Relaxed structures: La2FeGe4

One point defect at a time was put into La2FeGe4: Ge vacancy (site 1 of 4); Ge vacancy (site 4 of 4). The perfect cell has 35 atoms. Its lattice was held, and the atoms relaxed.

A neutral Ge vacancy (site 1 of 4) in La2FeGe4 (Amm2), 35-atom cell, spin-polarized, relaxed in PBEsol:
34
Lattice="-4.2376 -2.1631 -8.1065 4.2376 2.1631 -8.1065 4.2376 -8.6524 0" pbc="T T T"
Ge 4.192 -6.509 -13.991
Ge 0.046 -2.143 -13.991
Ge 2.119 -4.326 -13.923
Fe 0 0 -13.072
La 2.112 -6.477 -11.537
La 2.125 -2.175 -11.537
Ge 4.244 -4.361 -10.665
Ge -0.006 -4.291 -10.665
Ge 0 0 -10.714
Ge 2.144 -8.668 -9.1
Ge 2.093 0.016 -9.1
Ge -2.093 -4.311 -9.007
Ge 2.119 -4.326 -9.026
Ge 6.33 -4.342 -9.007
La 0.007 -6.519 -8.168
La 4.231 -2.134 -8.168
La 4.23 -6.491 -8.114
La 0.008 -2.162 -8.114
Ge 0.034 -4.408 -5.881
Ge 4.203 -4.244 -5.881
Ge 2.143 -6.529 -5.782
Ge 6.317 -6.517 -5.768
Ge -2.08 -2.136 -5.768
Ge 2.095 -2.123 -5.782
Fe -0.001 -6.544 -4.925
Fe 4.229 -6.311 -4.87
Fe 0.009 -2.342 -4.87
Fe 4.238 -2.108 -4.925
La 2.145 -8.65 -3.476
La 2.093 -0.002 -3.476
La 2.119 -4.326 -3.418
Ge 4.238 -6.497 -2.538
Ge -0.001 -2.156 -2.538
La 0 0 -0.048

A neutral Ge vacancy (site 1 of 4) in La2FeGe4 (Amm2), 35-atom cell, spin-polarized, relaxed in r2SCAN (doubtful):
34
Lattice="-4.2563 -2.1987 -8.3914 4.2563 2.1987 -8.3914 4.2563 -8.795 0" pbc="T T T"
La 0 0 -16.78
Ge 4.21 -6.621 -14.499
Ge 0.047 -2.174 -14.499
Ge 2.128 -4.397 -14.434
Fe 0 0 -13.487
La 2.122 -6.589 -11.948
La 2.134 -2.206 -11.948
Ge -0.004 -4.379 -10.991
Ge 4.26 -4.416 -10.991
Ge 0 0 -11.013
Ge 2.165 -8.803 -9.464
Ge 2.091 0.008 -9.464
Ge -2.121 -4.387 -9.446
Ge 2.128 -4.397 -9.442
Ge 6.378 -4.408 -9.446
La 0 -6.612 -8.398
La 4.258 -6.555 -8.388
La -0.001 -2.24 -8.388
La 4.256 -2.183 -8.398
Ge 0.045 -4.459 -6.092
Ge 4.211 -4.336 -6.092
Ge 2.16 -6.632 -6.008
Ge 6.356 -6.63 -6.008
Ge -2.099 -2.165 -6.008
Ge 2.096 -2.163 -6.008
Fe 0.01 -6.647 -5.086
Fe 4.246 -2.148 -5.086
Fe 4.259 -6.448 -5.007
Fe -0.002 -2.347 -5.007
La 2.142 -8.795 -3.586
La 2.114 0 -3.586
La 2.128 -4.397 -3.542
Ge 4.261 -6.606 -2.577
Ge -0.005 -2.189 -2.577

A neutral Ge vacancy (site 4 of 4) in La2FeGe4 (Amm2), 35-atom cell, spin-polarized, relaxed in PBEsol:
34
Lattice="-4.2376 -2.1631 -8.1065 4.2376 2.1631 -8.1065 4.2376 -8.6524 0" pbc="T T T"
Ge 4.315 -6.481 -13.954
Ge 0 -2.163 -13.964
Ge 2.142 -4.358 -13.929
Fe -0.013 -0.006 -13.04
La 2.141 -2.175 -11.56
La 2.119 -6.489 -11.542
Ge -0.006 -4.316 -10.69
Ge 0.006 -0.01 -10.69
Ge 4.255 -4.335 -10.63
Ge 2.11 -8.67 -9.072
Ge -2.1 -4.327 -9.055
Ge 2.127 -4.309 -9.072
Ge 2.1 0 -9.055
Ge 6.356 -4.326 -8.946
La 0 -2.163 -8.151
La 4.242 -2.148 -8.161
La 0.023 -6.485 -8.111
La 4.215 -6.493 -8.111
Ge 4.127 -8.628 -5.84
Ge 6.333 -6.457 -5.822
Ge 0.11 -4.351 -5.84
Ge 4.16 -4.334 -5.848
Ge -2.13 -2.183 -5.818
Ge 2.13 -2.143 -5.818
Fe 0 -2.163 -4.964
Fe 0.022 -6.498 -4.895
Fe 4.216 -6.481 -4.895
Fe 4.251 -2.157 -4.933
La 2.097 0.012 -3.454
La 2.113 -8.64 -3.424
La 2.124 -4.338 -3.424
Ge 0 -2.163 -2.592
Ge 4.22 -6.48 -2.524
La -0.004 -0.015 -0.054

A neutral Ge vacancy (site 4 of 4) in La2FeGe4 (Amm2), 35-atom cell, spin-polarized, relaxed in r2SCAN (doubtful):
34
Lattice="-4.2563 -2.1987 -8.3914 4.2563 2.1987 -8.3914 4.2563 -8.795 0" pbc="T T T"
Ge 4.352 -6.574 -14.454
Ge 2.155 -4.43 -14.464
Ge 0 -2.199 -14.475
Fe 4.223 -8.794 -13.493
La 2.128 -6.596 -11.952
La 2.142 -2.205 -11.957
Ge -0.006 -4.393 -10.994
Ge 4.277 -4.401 -10.956
Ge 0.006 -0.005 -10.994
Ge 2.123 -8.797 -9.459
Ge -2.116 -4.402 -9.456
Ge 2.133 -4.395 -9.459
Ge 2.116 0.005 -9.456
Ge 6.384 -4.397 -9.362
La -0.007 -6.595 -8.384
La 4.263 -6.597 -8.384
La 0 -2.199 -8.391
La 4.259 -2.189 -8.397
La 4.254 2.189 -8.397
Ge 4.141 -8.767 -6.059
Ge 6.357 -6.563 -6.073
Ge 0.116 -4.426 -6.059
Ge 4.161 -4.42 -6.062
Ge -2.133 -2.221 -6.028
Ge 2.133 -2.176 -6.028
Fe 0 -2.199 -5.111
Fe 4.29 -2.2 -5.102
Fe 0.008 -6.599 -5.03
Fe 4.248 -6.594 -5.03
La 2.125 -8.786 -3.556
La 2.131 -4.407 -3.556
La 2.115 0.007 -3.566
Ge 4.236 -6.593 -2.564
Ge 0 -2.199 -2.629
